Relaxed structures from a DFT study of S substituting for Si at the coincidence interface of tetragonal MoSi2(110) with Si-terminated 3C-SiC(111)

They can include metastable forms and reference structures, such as a clean host or a free molecule. Learned potentials proposed many of the starting structures, and made any amorphous part.

A periodic cell (Mo27SSi53), relaxed in r2SCAN:
81
Lattice="9.6053 0 0 0 9.6053 0 4.8027 4.8027 11.7272" pbc="T T T"
Mo 3.199 0.001 0.006
Mo 9.604 3.202 0.006
Mo 9.604 6.407 0.006
Mo 6.403 9.607 0.006
Mo 9.604 9.607 0.03
Si 1.645 1.648 1.265
Si 4.801 1.607 1.285
Si 7.957 1.648 1.265
Si 1.604 4.804 1.285
Si 4.801 4.804 1.287
Si 7.998 4.804 1.285
Si 1.645 7.96 1.265
Si 4.801 8.001 1.285
Si 7.957 7.961 1.265
Si 3.203 3.206 2.626
Si 6.399 3.206 2.626
Si 9.604 3.225 2.618
Si 3.203 6.402 2.626
Si 6.399 6.402 2.626
Si 9.604 6.383 2.618
Si 3.222 9.607 2.618
Si 6.38 9.607 2.618
S 9.604 9.607 2.672
Mo 4.801 1.604 3.912
Mo 4.801 4.804 3.911
Mo 8.001 4.804 3.912
Mo 11.206 4.804 3.912
Mo 4.801 8.004 3.912
Mo 8.026 8.029 3.89
Mo 11.181 8.029 3.89
Mo 8.026 11.184 3.89
Mo 11.181 11.184 3.89
Si 3.202 3.205 5.202
Si 6.401 3.205 5.202
Si 9.604 3.205 5.199
Si 3.202 6.403 5.202
Si 6.4 6.403 5.202
Si 9.604 6.403 5.199
Si 3.202 9.607 5.199
Si 6.4 9.607 5.199
Si 9.603 9.607 5.291
Si 4.801 4.804 6.534
Si 8.001 4.804 6.533
Si 11.206 4.804 6.532
Si 4.801 8.004 6.532
Si 7.996 7.999 6.536
Si 11.211 8 6.536
Si 4.801 11.209 6.533
Si 7.996 11.214 6.536
Si 11.211 11.214 6.536
Mo 6.401 3.205 7.82
Mo 9.604 3.205 7.817
Mo 12.807 3.204 7.82
Mo 6.401 6.404 7.82
Mo 9.604 6.404 7.816
Mo 12.806 6.404 7.82
Mo 3.201 9.607 7.816
Mo 6.4 9.607 7.817
Mo 9.604 9.607 7.829
Si 4.801 4.804 9.121
Si 8.003 4.804 9.106
Si 11.205 4.804 9.106
Si 4.801 8.006 9.106
Si 8.001 8.004 9.107
Si 11.207 8.004 9.107
Si 4.801 11.208 9.106
Si 8.001 11.21 9.107
Si 11.207 11.21 9.107
Si 6.395 6.399 10.44
Si 9.604 6.407 10.435
Si 12.812 6.399 10.44
Si 6.404 9.607 10.435
Si 9.604 9.607 10.434
Si 12.803 9.607 10.435
Si 6.395 12.815 10.44
Si 9.604 12.807 10.435
Si 12.812 12.815 10.44
Mo 8.006 8.009 11.725
Mo 11.201 8.009 11.725
Mo 8.006 11.204 11.725
Mo 11.201 11.204 11.725

A periodic cell (C36Mo24SSi83), relaxed in r2SCAN with the first 30 atoms held:
144
Lattice="9.0347 0 0 4.4959 7.8367 0 -0.4958 0.0552 24.0466" pbc="T T T"
Si 1.462 2.623 20.817
Si 4.448 2.596 20.824
Si 2.939 5.212 20.77
Si 4.48 7.847 20.835
Si 7.48 7.832 20.814
Si 10.461 7.825 20.773
Si 7.458 2.603 20.939
Si 5.952 5.205 20.933
Si 8.965 5.215 20.911
C 11.989 6.964 21.324
C 2.941 1.724 21.387
C 5.919 1.68 21.503
C 4.384 4.33 21.497
C 7.455 4.339 21.492
C 10.521 4.354 21.494
C 8.992 6.992 21.493
C 9.02 1.738 21.565
C 5.98 6.989 21.563
Si 11.907 6.914 23.203
Si 2.877 1.684 23.277
Si 9.576 2.962 23.502
Mo 2.838 4.301 23.549
Si 7.32 6.858 23.499
Mo 5.127 0.347 23.55
Mo 0.604 0.367 23.583
Si 7.329 1.659 23.645
Si 5.136 2.99 23.623
Si 5.071 5.556 23.643
Mo 7.377 4.29 23.733
Si 9.638 5.598 23.667
Si 2.206 0.982 1.695
Si 2.232 3.601 1.732
Si 4.48 7.531 1.706
Si 8.985 7.539 1.73
Si 6.722 0.961 1.765
Mo 4.47 2.294 1.772
Mo 8.996 2.297 1.802
Si 6.735 3.607 1.824
Si 4.434 4.912 1.763
Si 8.986 4.91 1.818
Mo 6.726 6.216 1.801
Mo 11.248 6.221 1.796
Mo 1.093 0.366 4.022
Mo 5.606 0.366 4.026
Si 3.353 1.675 4.003
Si 7.876 1.677 4.021
Si 5.585 2.969 4.016
Si 10.112 2.973 4.021
Mo 3.34 4.281 4.026
Si 5.605 5.598 4.02
Si 10.13 5.601 4.016
Si 7.841 6.893 4.02
Si 12.359 6.892 4.021
Mo 7.86 4.285 4.052
Si 2.202 1.038 6.27
Si 6.73 1.043 6.28
Mo 4.479 2.354 6.259
Mo 8.983 2.366 6.277
Si 2.215 3.667 6.28
Si 6.747 3.67 6.296
Si 4.46 4.961 6.28
Si 8.977 4.962 6.316
Mo 6.728 6.26 6.277
Mo 11.239 6.274 6.273
Si 4.469 7.582 6.259
Si 8.985 7.577 6.279
Mo 1.113 0.433 8.44
Mo 5.612 0.402 8.505
Si 3.336 1.724 8.463
Si 5.609 3.039 8.506
Mo 3.322 4.352 8.497
Si 12.365 6.946 8.51
Si 7.893 1.7 8.567
Si 10.091 3.021 8.574
Mo 7.861 4.348 8.601
Si 5.585 5.687 8.57
Si 10.137 5.66 8.631
Si 7.826 6.939 8.566
Mo 4.458 2.398 10.58
Si 2.254 1.123 10.667
Si 6.631 1.139 10.735
Si 4.456 4.906 10.733
Mo 9.005 2.328 10.804
Si 2.229 3.695 10.8
Si 6.703 3.694 10.824
Mo 11.306 6.346 10.786
Mo 6.631 6.385 10.81
Si 8.97 7.66 10.791
Si 8.993 5.039 10.962
S 4.447 7.649 11.32
Si 4.45 2.521 13.113
Si 1.367 2.514 13.213
Si 7.531 2.551 13.25
Si 2.905 5.186 13.215
Si 6.008 5.2 13.242
Si 7.394 7.678 13.207
Si 10.49 7.704 13.216
Si 8.963 5.128 13.305
Si 4.427 7.741 13.507
C 2.925 1.639 13.788
C 5.983 1.657 13.813
C 4.457 4.29 13.804
C 7.466 4.277 13.947
C 10.473 4.256 13.905
C 8.951 6.885 13.883
C 8.967 1.653 14.013
C 5.938 6.886 14.029
C 11.955 6.878 14.01
Si 2.942 1.673 15.712
Si 5.975 1.682 15.744
Si 4.457 4.301 15.738
Si 7.462 4.292 15.817
Si 10.47 4.283 15.788
Si 8.953 6.904 15.78
Si 8.974 1.687 15.869
Si 5.954 6.903 15.875
Si 11.96 6.899 15.865
C 4.454 0.821 16.373
C 2.954 3.413 16.377
C 5.953 3.423 16.421
C 10.445 6.024 16.435
C 1.464 0.824 16.452
C 7.461 0.818 16.461
C 8.965 3.434 16.472
C 4.444 6.024 16.46
C 7.465 6.029 16.47
Si 1.463 0.843 18.318
Si 4.459 0.837 18.273
Si 7.47 0.838 18.333
Si 2.951 3.441 18.274
Si 5.96 3.445 18.333
Si 10.452 6.048 18.309
Si 4.449 6.052 18.331
Si 8.957 3.453 18.357
Si 7.459 6.042 18.355
C 1.44 2.588 18.943
C 4.453 2.575 18.934
C 2.934 5.181 18.905
C 7.46 7.794 18.942
C 10.452 7.799 18.905
C 7.46 2.563 19.011
C 5.939 5.191 19.007
C 8.97 5.192 19.008
C 4.46 7.812 18.951

A periodic cell (C36Mo24SSi83), relaxed in r2SCAN with the first 30 atoms held:
144
Lattice="9.0347 0 0 4.4959 7.8367 0 -0.4958 0.0552 24.0466" pbc="T T T"
Si 1.462 2.623 20.817
Si 4.448 2.596 20.824
Si 2.939 5.212 20.77
Si 4.48 7.847 20.835
Si 7.48 7.832 20.814
Si 10.461 7.825 20.773
Si 7.458 2.603 20.939
Si 5.952 5.205 20.933
Si 8.965 5.215 20.911
C 11.989 6.964 21.324
C 2.941 1.724 21.387
C 5.919 1.68 21.503
C 4.384 4.33 21.497
C 7.455 4.339 21.492
C 10.521 4.354 21.494
C 8.992 6.992 21.493
C 9.02 1.738 21.565
C 5.98 6.989 21.563
Si 11.907 6.914 23.203
Si 2.877 1.684 23.277
Si 9.576 2.962 23.502
Mo 2.838 4.301 23.549
Si 7.32 6.858 23.499
Mo 5.127 0.347 23.55
Mo 0.604 0.367 23.583
Si 7.329 1.659 23.645
Si 5.136 2.99 23.623
Si 5.071 5.556 23.643
Mo 7.377 4.29 23.733
Si 9.638 5.598 23.667
Si 2.201 0.977 1.7
Si 2.228 3.597 1.73
Si 4.478 7.527 1.706
Si 8.981 7.535 1.728
Si 6.718 0.957 1.766
Mo 4.463 2.288 1.771
Mo 8.992 2.293 1.803
Si 6.73 3.602 1.821
Si 4.43 4.908 1.764
Si 8.984 4.906 1.817
Mo 6.723 6.211 1.802
Mo 11.245 6.217 1.798
Mo 1.085 0.356 4.028
Mo 5.601 0.358 4.027
Si 3.342 1.664 4.005
Si 7.87 1.667 4.022
Si 5.573 2.958 4.013
Si 10.105 2.962 4.021
Mo 3.333 4.273 4.027
Mo 7.851 4.276 4.048
Si 5.597 5.591 4.02
Si 10.128 5.595 4.015
Si 7.833 6.885 4.019
Si 12.356 6.886 4.021
Si 2.185 1.021 6.282
Si 6.72 1.025 6.277
Mo 4.455 2.333 6.261
Mo 8.989 2.323 6.281
Si 2.206 3.648 6.283
Si 6.73 3.652 6.282
Si 8.967 4.948 6.27
Si 4.444 4.951 6.277
Mo 6.7 6.274 6.28
Mo 11.228 6.26 6.273
Si 4.457 7.57 6.303
Si 8.972 7.567 6.281
Mo 7.818 4.307 8.444
Mo 5.605 0.391 8.507
Si 3.315 1.702 8.497
Si 5.588 3.019 8.476
Mo 3.315 4.335 8.499
Si 10.108 5.63 8.518
Mo 1.058 0.399 8.607
Si 7.863 1.727 8.556
Si 10.073 3.04 8.577
Si 5.603 5.636 8.558
Si 7.844 6.898 8.563
Si 12.333 6.921 8.623
Mo 4.465 2.393 10.582
Si 6.641 3.652 10.706
Si 2.19 1.068 10.803
Si 6.713 1.088 10.765
Mo 8.963 2.529 10.816
Si 2.307 3.632 10.778
Si 4.452 4.996 10.755
Mo 6.789 6.237 10.797
Mo 11.163 6.252 10.778
Si 8.972 7.74 10.756
Si 4.438 7.608 11.031
S 8.979 5.039 11.23
Si 4.469 2.534 13.109
Si 1.372 2.524 13.23
Si 7.56 2.544 13.237
Si 2.915 5.199 13.216
Si 6.021 5.217 13.229
Si 7.396 7.698 13.222
Si 10.504 7.714 13.216
Si 8.983 5.143 13.406
Si 4.454 7.755 13.382
C 2.942 1.658 13.798
C 5.998 1.666 13.812
C 4.469 4.302 13.8
C 7.476 4.278 13.94
C 10.49 4.267 13.924
C 8.96 6.905 13.89
C 8.984 1.649 14.015
C 5.946 6.897 14.018
C 11.98 6.897 13.984
Si 2.952 1.683 15.721
Si 5.987 1.688 15.741
Si 4.467 4.311 15.735
Si 7.468 4.296 15.82
Si 10.483 4.289 15.807
Si 8.961 6.917 15.796
Si 11.98 6.914 15.844
Si 8.985 1.686 15.86
Si 5.959 6.914 15.86
C 4.464 0.832 16.378
C 2.967 3.421 16.382
C 5.96 3.429 16.418
C 10.461 6.037 16.43
C 1.475 0.829 16.453
C 7.471 0.825 16.458
C 8.973 3.437 16.472
C 4.453 6.033 16.454
C 7.471 6.035 16.467
Si 1.469 0.846 18.317
Si 4.464 0.842 18.276
Si 7.476 0.841 18.33
Si 2.958 3.445 18.278
Si 5.965 3.449 18.332
Si 4.454 6.058 18.327
Si 10.46 6.055 18.308
Si 8.962 3.455 18.357
Si 7.464 6.046 18.354
C 1.446 2.591 18.943
C 4.458 2.579 18.935
C 2.94 5.185 18.904
C 7.464 7.797 18.941
C 10.458 7.804 18.905
C 7.464 2.567 19.01
C 5.943 5.194 19.005
C 8.976 5.196 19.005
C 4.465 7.816 18.95

A periodic cell (C36Mo24SSi83), relaxed in r2SCAN with the first 30 atoms held:
144
Lattice="9.0347 0 0 4.4959 7.8367 0 -0.4958 0.0552 24.0466" pbc="T T T"
Si 1.462 2.623 20.817
Si 4.448 2.596 20.824
Si 2.939 5.212 20.77
Si 4.48 7.847 20.835
Si 7.48 7.832 20.814
Si 10.461 7.825 20.773
Si 7.458 2.603 20.939
Si 5.952 5.205 20.933
Si 8.965 5.215 20.911
C 11.989 6.964 21.324
C 2.941 1.724 21.387
C 5.919 1.68 21.503
C 4.384 4.33 21.497
C 7.455 4.339 21.492
C 10.521 4.354 21.494
C 8.992 6.992 21.493
C 9.02 1.738 21.565
C 5.98 6.989 21.563
Si 11.907 6.914 23.203
Si 2.877 1.684 23.277
Si 9.576 2.962 23.502
Mo 2.838 4.301 23.549
Si 7.32 6.858 23.499
Mo 5.127 0.347 23.55
Mo 0.604 0.367 23.583
Si 7.329 1.659 23.645
Si 5.136 2.99 23.623
Si 5.071 5.556 23.643
Mo 7.377 4.29 23.733
Si 9.638 5.598 23.667
Si 2.2 0.926 1.701
Si 2.226 3.542 1.725
Si 4.474 7.475 1.697
Si 8.981 7.482 1.723
Si 6.719 0.903 1.762
Mo 4.462 2.235 1.765
Mo 8.988 2.241 1.8
Si 6.73 3.547 1.817
Si 4.427 4.853 1.761
Si 8.983 4.853 1.818
Mo 6.718 6.159 1.799
Mo 11.242 6.16 1.798
Mo 1.08 0.252 4.016
Mo 5.598 0.257 4.017
Si 3.341 1.563 3.996
Si 7.869 1.565 4.015
Si 5.572 2.855 4.01
Si 10.102 2.859 4.021
Mo 3.326 4.167 4.022
Mo 7.846 4.172 4.044
Si 5.589 5.484 4.004
Si 10.121 5.487 4.01
Si 7.831 6.782 4.011
Si 12.352 6.781 4.022
Si 2.183 0.877 6.254
Si 6.722 0.88 6.261
Mo 4.453 2.18 6.26
Mo 8.975 2.188 6.271
Si 2.193 3.492 6.291
Si 6.726 3.496 6.287
Si 4.43 4.789 6.265
Si 8.961 4.786 6.289
Mo 6.704 6.098 6.253
Mo 11.217 6.108 6.26
Si 4.451 7.418 6.29
Si 8.971 7.415 6.256
Mo 1.032 0.181 8.466
Mo 5.594 0.215 8.492
Si 3.29 1.522 8.487
Si 5.581 2.816 8.521
Mo 3.3 4.114 8.502
Mo 7.845 4.115 8.521
Si 5.57 5.414 8.505
Si 10.112 5.399 8.543
Si 7.781 6.744 8.461
Si 12.347 6.738 8.544
Si 7.866 1.526 8.567
Si 10.083 2.757 8.663
Si 9.046 7.114 10.486
Mo 4.437 2.193 10.643
Si 4.467 4.74 10.709
Mo 6.69 6.01 10.651
Mo 11.265 6.067 10.714
Si 6.657 0.836 10.771
Si 6.672 3.44 10.802
Si 4.502 7.384 10.819
Mo 8.856 2.176 10.914
Si 2.198 3.478 10.862
Si 8.969 4.735 10.981
S 2.889 0.41 11.378
Si 6.052 0.035 13.226
Si 4.505 2.668 13.164
Si 2.951 5.305 13.174
Si 6.057 5.336 13.186
Si 0.029 0.094 13.281
Si 1.474 2.681 13.286
Si 7.553 2.684 13.273
Si 8.981 5.226 13.306
Si 3.01 0.103 13.483
C 4.505 4.438 13.805
C 6.026 1.788 13.868
C 10.521 4.412 13.928
C 9.026 7.005 13.874
C 12.053 7.038 13.897
C 9.034 1.808 13.98
C 3.003 1.85 13.961
C 7.485 4.4 13.966
C 6.006 7.046 13.967
Si 4.494 4.406 15.737
Si 2.989 1.813 15.818
Si 6.01 1.783 15.774
Si 7.488 4.387 15.819
Si 10.509 4.39 15.806
Si 5.988 7.013 15.836
Si 9.007 6.997 15.801
Si 12.026 7.015 15.794
Si 9.019 1.791 15.85
C 4.495 0.909 16.407
C 7.508 0.911 16.444
C 2.992 3.54 16.427
C 5.981 3.518 16.435
C 4.486 6.131 16.431
C 10.511 6.133 16.415
C 1.496 0.919 16.459
C 8.998 3.53 16.47
C 7.497 6.127 16.453
Si 1.479 0.897 18.324
Si 4.483 0.889 18.294
Si 7.496 0.892 18.325
Si 2.973 3.51 18.301
Si 5.978 3.502 18.34
Si 4.472 6.114 18.318
Si 7.478 6.1 18.346
Si 10.486 6.112 18.301
Si 8.977 3.508 18.355
C 1.458 2.639 18.946
C 4.471 2.624 18.942
C 2.959 5.242 18.908
C 7.476 7.843 18.942
C 10.478 7.851 18.907
C 7.478 2.612 19.007
C 5.957 5.243 19.001
C 8.993 5.246 18.995
C 4.478 7.861 18.951

A periodic cell (C36Mo24Si84), relaxed in r2SCAN with the first 30 atoms held:
144
Lattice="9.0347 0 0 4.4959 7.8367 0 -0.4958 0.0552 24.0466" pbc="T T T"
Si 1.462 2.623 20.817
Si 4.448 2.596 20.824
Si 2.939 5.212 20.77
Si 4.48 7.847 20.835
Si 7.48 7.832 20.814
Si 10.461 7.825 20.773
Si 7.458 2.603 20.939
Si 5.952 5.205 20.933
Si 8.965 5.215 20.911
C 11.989 6.964 21.324
C 2.941 1.724 21.387
C 5.919 1.68 21.503
C 4.384 4.33 21.497
C 7.455 4.339 21.492
C 10.521 4.354 21.494
C 8.992 6.992 21.493
C 9.02 1.738 21.565
C 5.98 6.989 21.563
Si 11.907 6.914 23.203
Si 2.877 1.684 23.277
Si 9.576 2.962 23.502
Mo 2.838 4.301 23.549
Si 7.32 6.858 23.499
Mo 5.127 0.347 23.55
Mo 0.604 0.367 23.583
Si 7.329 1.659 23.645
Si 5.136 2.99 23.623
Si 5.071 5.556 23.643
Mo 7.377 4.29 23.733
Si 9.638 5.598 23.667
Si 2.206 0.953 1.707
Si 2.234 3.572 1.737
Si 4.482 7.503 1.712
Si 8.987 7.51 1.736
Si 6.724 0.932 1.772
Mo 4.47 2.265 1.782
Mo 8.996 2.269 1.813
Si 6.738 3.577 1.83
Si 4.435 4.882 1.771
Si 8.987 4.88 1.826
Mo 6.726 6.187 1.812
Mo 11.249 6.19 1.81
Mo 1.094 0.309 4.046
Mo 5.61 0.311 4.042
Si 3.355 1.619 4.017
Si 7.881 1.621 4.035
Si 5.586 2.911 4.03
Si 10.114 2.915 4.037
Mo 3.341 4.224 4.045
Si 5.607 5.541 4.033
Si 10.135 5.545 4.031
Si 7.843 6.836 4.033
Si 12.363 6.836 4.038
Mo 7.861 4.228 4.07
Si 2.203 0.955 6.292
Si 6.736 0.959 6.295
Mo 4.478 2.267 6.283
Mo 8.995 2.27 6.311
Si 2.219 3.58 6.306
Si 6.749 3.583 6.314
Si 4.455 4.874 6.3
Si 8.982 4.874 6.325
Mo 6.725 6.185 6.308
Mo 11.24 6.189 6.292
Si 4.472 7.496 6.301
Si 8.989 7.496 6.289
Mo 5.62 0.311 8.515
Si 3.341 1.615 8.511
Si 5.612 2.93 8.538
Mo 3.327 4.227 8.527
Mo 1.08 0.305 8.566
Si 7.89 1.624 8.587
Si 10.101 2.902 8.636
Mo 7.876 4.224 8.609
Si 5.608 5.545 8.575
Si 10.132 5.539 8.611
Si 7.849 6.833 8.566
Si 12.362 6.832 8.587
Mo 4.478 2.292 10.618
Si 2.269 0.946 10.762
Si 6.683 0.954 10.753
Si 4.469 4.879 10.756
Mo 6.717 6.203 10.789
Mo 11.256 6.19 10.755
Si 8.994 7.525 10.755
Mo 9.016 2.223 10.943
Si 2.263 3.572 10.869
Si 6.697 3.579 10.877
Si 4.479 7.443 10.905
Si 8.995 4.915 10.98
Si 4.459 2.575 13.12
Si 2.916 5.24 13.194
Si 6.014 5.264 13.218
Si 7.399 7.746 13.199
Si 10.492 7.785 13.196
Si 1.42 2.624 13.255
Si 7.495 2.654 13.277
Si 8.97 5.172 13.301
Si 4.457 7.852 13.329
C 2.938 1.698 13.806
C 5.986 1.718 13.831
C 4.465 4.347 13.797
C 8.96 6.946 13.847
C 10.49 4.342 13.936
C 11.988 6.967 13.921
C 8.976 1.754 13.95
C 7.463 4.358 13.971
C 5.928 6.967 13.979
Si 2.949 1.721 15.723
Si 4.463 4.348 15.729
Si 5.98 1.732 15.751
Si 8.98 1.748 15.838
Si 7.464 4.348 15.825
Si 10.481 4.339 15.799
Si 5.948 6.962 15.833
Si 8.96 6.955 15.764
Si 11.983 6.961 15.807
C 1.461 0.874 16.433
C 4.46 0.865 16.373
C 7.475 0.868 16.437
C 2.963 3.459 16.381
C 5.957 3.47 16.424
C 4.449 6.075 16.433
C 10.465 6.087 16.409
C 8.971 3.484 16.468
C 7.463 6.088 16.451
Si 1.462 0.871 18.309
Si 4.462 0.863 18.273
Si 7.478 0.866 18.321
Si 2.957 3.468 18.276
Si 5.962 3.473 18.334
Si 4.451 6.082 18.315
Si 7.46 6.076 18.343
Si 10.462 6.083 18.295
Si 8.961 3.48 18.354
C 1.443 2.612 18.941
C 4.456 2.598 18.934
C 2.938 5.207 18.897
C 4.462 7.836 18.945
C 7.46 7.821 18.936
C 10.459 7.827 18.9
C 7.463 2.587 19.006
C 5.941 5.218 18.999
C 8.974 5.222 18.995

A periodic cell (C36Mo24SSi83), relaxed in r2SCAN with the first 30 atoms held:
144
Lattice="9.0347 0 0 4.4959 7.8367 0 -0.4958 0.0552 24.0466" pbc="T T T"
Si 1.462 2.623 20.817
Si 4.448 2.596 20.824
Si 2.939 5.212 20.77
Si 4.48 7.847 20.835
Si 7.48 7.832 20.814
Si 10.461 7.825 20.773
Si 7.458 2.603 20.939
Si 5.952 5.205 20.933
Si 8.965 5.215 20.911
C 11.989 6.964 21.324
C 2.941 1.724 21.387
C 5.919 1.68 21.503
C 4.384 4.33 21.497
C 7.455 4.339 21.492
C 10.521 4.354 21.494
C 8.992 6.992 21.493
C 9.02 1.738 21.565
C 5.98 6.989 21.563
Si 11.907 6.914 23.203
Si 2.877 1.684 23.277
Si 9.576 2.962 23.502
Mo 2.838 4.301 23.549
Si 7.32 6.858 23.499
Mo 5.127 0.347 23.55
Mo 0.604 0.367 23.583
Si 7.329 1.659 23.645
Si 5.136 2.99 23.623
Si 5.071 5.556 23.643
Mo 7.377 4.29 23.733
Si 9.638 5.598 23.667
Si 2.213 0.963 1.701
Si 2.242 3.583 1.733
Si 4.49 7.514 1.71
Si 8.995 7.521 1.733
Si 6.73 0.942 1.768
Mo 4.479 2.276 1.783
Mo 9.004 2.279 1.811
Si 6.745 3.589 1.827
Si 4.441 4.893 1.768
Si 8.994 4.891 1.821
Mo 6.734 6.199 1.811
Mo 11.256 6.202 1.809
Mo 1.11 0.329 4.044
Mo 5.624 0.332 4.045
Si 3.37 1.64 4.013
Si 7.896 1.641 4.029
Si 5.598 2.931 4.023
Si 10.13 2.937 4.024
Mo 3.358 4.246 4.046
Si 5.623 5.564 4.026
Si 10.151 5.567 4.025
Si 7.857 6.857 4.027
Si 12.377 6.857 4.031
Mo 7.875 4.251 4.067
Si 2.225 0.987 6.286
Si 6.749 0.985 6.29
Mo 4.501 2.29 6.291
Mo 9.022 2.302 6.294
Si 2.243 3.613 6.297
Si 6.773 3.616 6.297
Si 4.476 4.906 6.288
Si 9.006 4.908 6.311
Mo 6.747 6.221 6.31
Mo 11.257 6.226 6.299
Si 4.495 7.529 6.292
Si 9.008 7.526 6.283
Si 3.371 1.651 8.521
Si 7.921 1.673 8.512
Si 5.635 2.992 8.514
Mo 3.356 4.262 8.525
Mo 1.102 0.349 8.564
Mo 5.675 0.368 8.582
Si 10.129 2.953 8.604
Mo 7.902 4.267 8.571
Si 5.635 5.583 8.568
Si 10.156 5.584 8.614
Si 7.875 6.872 8.571
Si 12.401 6.857 8.571
Mo 4.538 2.311 10.618
Si 2.247 1.007 10.771
S 6.725 1.021 10.763
Si 2.265 3.601 10.826
Si 6.72 3.715 10.84
Si 4.475 4.916 10.751
Mo 6.744 6.245 10.787
Mo 11.276 6.225 10.757
Si 8.956 7.526 10.821
Mo 8.992 2.3 10.864
Si 4.554 7.456 10.941
Si 9.02 4.928 10.961
Si 4.434 2.559 13.124
Si 1.374 2.57 13.24
Si 2.895 5.221 13.197
Si 5.997 5.241 13.225
Si 7.378 7.708 13.208
Si 10.426 7.729 13.227
Si 7.491 2.607 13.256
Si 8.952 5.143 13.309
Si 4.41 7.822 13.336
C 2.916 1.67 13.795
C 5.961 1.679 13.808
C 4.445 4.327 13.798
C 10.473 4.3 13.921
C 8.918 6.899 13.895
C 11.947 6.938 13.939
C 8.949 1.713 13.984
C 7.443 4.317 13.958
C 5.895 6.94 13.981
Si 2.932 1.698 15.72
Si 5.96 1.706 15.743
Si 4.446 4.329 15.732
Si 8.962 1.722 15.849
Si 7.447 4.322 15.821
Si 10.464 4.313 15.794
Si 5.928 6.94 15.838
Si 8.936 6.925 15.789
Si 11.957 6.939 15.82
C 4.443 0.843 16.375
C 7.454 0.847 16.444
C 1.447 0.852 16.439
C 2.948 3.438 16.378
C 5.94 3.446 16.418
C 4.429 6.055 16.437
C 10.445 6.058 16.42
C 8.955 3.464 16.469
C 7.439 6.06 16.46
Si 1.454 0.858 18.311
Si 4.452 0.851 18.274
Si 7.466 0.854 18.324
Si 2.947 3.455 18.275
Si 5.952 3.46 18.331
Si 4.441 6.07 18.318
Si 7.447 6.06 18.349
Si 10.451 6.067 18.301
Si 8.951 3.469 18.354
C 1.435 2.601 18.941
C 4.448 2.587 18.933
C 2.93 5.195 18.899
C 4.454 7.825 18.945
C 7.451 7.809 18.938
C 10.449 7.814 18.901
C 7.454 2.577 19.006
C 5.93 5.205 19.001
C 8.964 5.21 18.999

A periodic cell (C36Mo24SSi83), relaxed in r2SCAN with the first 30 atoms held:
144
Lattice="9.0347 0 0 4.4959 7.8367 0 -0.4958 0.0552 24.0466" pbc="T T T"
Si 1.462 2.623 20.817
Si 4.448 2.596 20.824
Si 2.939 5.212 20.77
Si 4.48 7.847 20.835
Si 7.48 7.832 20.814
Si 10.461 7.825 20.773
Si 7.458 2.603 20.939
Si 5.952 5.205 20.933
Si 8.965 5.215 20.911
C 11.989 6.964 21.324
C 2.941 1.724 21.387
C 5.919 1.68 21.503
C 4.384 4.33 21.497
C 7.455 4.339 21.492
C 10.521 4.354 21.494
C 8.992 6.992 21.493
C 9.02 1.738 21.565
C 5.98 6.989 21.563
Si 11.907 6.914 23.203
Si 2.877 1.684 23.277
Si 9.576 2.962 23.502
Mo 2.838 4.301 23.549
Si 7.32 6.858 23.499
Mo 5.127 0.347 23.55
Mo 0.604 0.367 23.583
Si 7.329 1.659 23.645
Si 5.136 2.99 23.623
Si 5.071 5.556 23.643
Mo 7.377 4.29 23.733
Si 9.638 5.598 23.667
Si 2.208 0.931 1.705
Si 2.236 3.55 1.732
Si 4.485 7.483 1.707
Si 8.991 7.489 1.731
Si 6.726 0.909 1.769
Mo 4.473 2.243 1.784
Mo 8.998 2.247 1.814
Si 6.742 3.556 1.824
Si 4.436 4.859 1.767
Si 8.989 4.858 1.823
Mo 6.727 6.167 1.814
Mo 11.25 6.167 1.814
Mo 5.615 0.271 4.048
Si 3.362 1.579 4.012
Si 7.888 1.58 4.03
Si 5.588 2.868 4.025
Si 10.117 2.872 4.032
Si 5.611 5.5 4.021
Si 10.142 5.504 4.025
Si 7.847 6.795 4.029
Si 12.368 6.795 4.034
Mo 1.098 0.27 4.05
Mo 3.345 4.182 4.05
Mo 7.866 4.186 4.072
Si 2.208 0.893 6.286
Si 6.745 0.9 6.283
Mo 4.492 2.196 6.297
Mo 9.001 2.207 6.324
Si 2.229 3.52 6.298
Si 6.752 3.522 6.304
Si 4.461 4.813 6.291
Si 8.986 4.81 6.307
Mo 6.726 6.122 6.299
Mo 11.246 6.139 6.301
Si 4.481 7.438 6.3
Si 9.004 7.439 6.284
Si 3.335 1.55 8.516
Si 5.619 2.843 8.543
Mo 3.345 4.143 8.523
Si 7.849 6.745 8.494
Mo 1.098 0.225 8.58
Mo 5.606 0.214 8.591
Si 7.897 1.546 8.598
Si 10.112 2.822 8.627
Mo 7.877 4.152 8.594
Si 10.144 5.432 8.569
Si 5.616 5.468 8.569
Si 12.372 6.756 8.58
Mo 4.499 2.182 10.634
Si 4.487 4.788 10.742
Mo 11.269 6.074 10.719
S 9.03 7.418 10.708
Si 2.229 0.902 10.836
Si 2.289 3.491 10.845
Mo 6.75 6.114 10.777
Si 6.776 0.894 10.864
Mo 9.029 2.162 10.933
Si 6.711 3.513 10.859
Si 9.032 4.719 10.942
Si 4.49 7.344 10.883
Si 4.46 2.631 13.141
Si 6.029 0.061 13.221
Si 2.904 5.299 13.181
Si 6.026 5.306 13.212
Si 7.395 7.844 13.208
Si -0.033 0.066 13.326
Si 1.411 2.662 13.272
Si 7.514 2.683 13.288
Si 8.969 5.24 13.258
C 2.94 1.77 13.843
C 4.463 4.407 13.786
C 8.974 7.023 13.793
C 5.988 1.8 13.878
C 10.48 4.395 13.92
C 11.993 7.025 13.921
C 8.982 1.79 13.989
C 7.479 4.404 13.956
C 5.94 7.015 13.964
Si 2.951 1.766 15.744
Si 4.464 4.389 15.728
Si 8.966 7 15.742
Si 5.982 1.782 15.777
Si 7.472 4.383 15.819
Si 10.477 4.377 15.791
Si 5.953 7 15.827
Si 11.987 7.004 15.807
Si 8.983 1.78 15.858
C 1.466 0.905 16.443
C 4.463 0.9 16.378
C 2.963 3.503 16.383
C 5.96 3.518 16.431
C 4.452 6.114 16.428
C 7.472 6.126 16.435
C 10.465 6.124 16.397
C 7.475 0.903 16.45
C 8.974 3.52 16.472
Si 1.464 0.889 18.315
Si 4.464 0.882 18.276
Si 7.478 0.886 18.328
Si 2.957 3.492 18.278
Si 5.964 3.499 18.338
Si 4.453 6.105 18.314
Si 7.464 6.098 18.337
Si 10.462 6.105 18.29
Si 8.962 3.502 18.356
C 1.445 2.63 18.941
C 4.458 2.618 18.933
C 2.939 5.229 18.895
C 7.462 7.838 18.937
C 10.46 7.844 18.901
C 4.464 7.854 18.947
C 7.464 2.607 19.008
C 5.944 5.24 18.998
C 8.976 5.241 18.992
